Relaxed structures from a DFT study of the bcc W(110) / 4 atomic planes of Mo2N (fcc metal with ordered N in half of its octahedral holes)(001) / bcc W(110) junction

They can include metastable forms and reference structures, such as a clean host or a free molecule. Learned potentials proposed many of the starting structures, and made any amorphous part.

One of the parted halves (W40), relaxed in r2SCAN with the first 16 atoms held:
40
Lattice="4.3681 0 0 0 12.7199 0 0 0 42" pbc="T T F"
W 4.352 0.342 32.933
W 2.167 1.932 32.933
W 4.352 3.522 32.933
W 2.167 5.112 32.933
W 4.352 6.702 32.933
W 2.167 8.292 32.933
W 4.352 9.882 32.933
W 2.167 11.472 32.933
W 2.167 0.342 35.196
W 4.352 1.932 35.196
W 2.167 3.522 35.196
W 4.352 5.112 35.196
W 2.167 6.702 35.196
W 4.352 8.292 35.196
W 2.167 9.882 35.196
W 4.352 11.472 35.196
W 2.168 0.342 26.21
W 4.353 1.932 26.21
W 2.169 3.522 26.21
W 4.353 5.112 26.21
W 2.168 6.701 26.21
W 4.353 8.291 26.209
W 2.169 9.881 26.21
W 4.352 11.471 26.211
W 4.352 0.342 28.405
W 2.168 1.932 28.404
W 4.353 3.521 28.404
W 2.169 5.112 28.404
W 4.353 6.702 28.404
W 2.168 8.292 28.404
W 4.352 9.881 28.405
W 2.168 11.472 28.405
W 2.168 0.342 30.669
W 4.352 1.931 30.669
W 2.168 3.522 30.669
W 4.352 5.111 30.669
W 2.168 6.702 30.669
W 4.352 8.291 30.669
W 2.168 9.882 30.669
W 4.352 11.471 30.669
